Relaxed crystal structures

BaAl2Te2Se2 (Cccm), relaxed in r2SCAN:
{"group": "Cccm", "cell": {"a": 6.522, "b": 11.895, "c": 11.926}, "sites": [["Ba", "4a", 0, 0, 0.25], ["Al", "8l", 0.0166, 0.2541, 0], ["Te", "8l", 0.2463, 0.9162, 0], ["Se", "8k", 0.25, 0.25, 0.1558]]}

Ba2Al2I (P63/mmc), relaxed in r2SCAN:
{"group": "P6_3/mmc", "cell": {"a": 4.645, "c": 19.658}, "sites": [["Ba", "4e", 0, 0, 0.1206], ["Al", "4f", "1/3", "2/3", 0.5008], ["I", "2c", "1/3", "2/3", 0.25]]}

KBa2Al2F11 (I4/mmm), relaxed in r2SCAN:
{"group": "I4/mmm", "cell": {"a": 5.803, "c": 14.758}, "sites": [["K", "2a", 0, 0, 0], ["Ba", "4d", 0, 0.5, 0.25], ["Al", "4e", 0, 0, 0.3801], ["F", "2b", 0, 0, 0.5], ["F", "4e", 0, 0, 0.2551], ["F", "16m", 0.2198, 0.2198, 0.3739]]}
